Relaxed crystal structures

Cu4S5 (P63/mmc), relaxed in r2SCAN:
{"group": "P6_3/mmc", "cell": {"a": 3.745, "c": 25.225}, "sites": [["Cu", "2a", 0, 0, 0], ["Cu", "2b", 0, 0, 0.25], ["Cu", "4f", "2/3", "1/3", 0.1582], ["S", "2d", "2/3", "1/3", 0.25], ["S", "4f", "1/3", "2/3", 0.0463], ["S", "4f", "1/3", "2/3", 0.1282]]}

CuS (R-3m), relaxed in r2SCAN:
{"group": "R-3m", "cell": {"a": 3.713, "c": 33.785}, "sites": [["Cu", "6c", 0, 0, 0.7196], ["Cu", "6c", 0, 0, 0.1404], ["S", "6c", 0, 0, 0.0311], ["S", "6c", 0, 0, 0.7865]]}

CuS (R-3m), relaxed in r2SCAN:
{"group": "R-3m", "cell": {"a": 3.728, "c": 86.222}, "sites": [["Cu", "3a", 0, 0, 0], ["Cu", "3b", 0, 0, 0.5], ["Cu", "6c", 0, 0, 0.7128], ["Cu", "6c", 0, 0, 0.0797], ["Cu", "6c", 0, 0, 0.7674], ["Cu", "6c", 0, 0, 0.1351], ["S", "6c", 0, 0, 0.3469], ["S", "6c", 0, 0, 0.3709], ["S", "6c", 0, 0, 0.7389], ["S", "6c", 0, 0, 0.108], ["S", "6c", 0, 0, 0.4754]]}
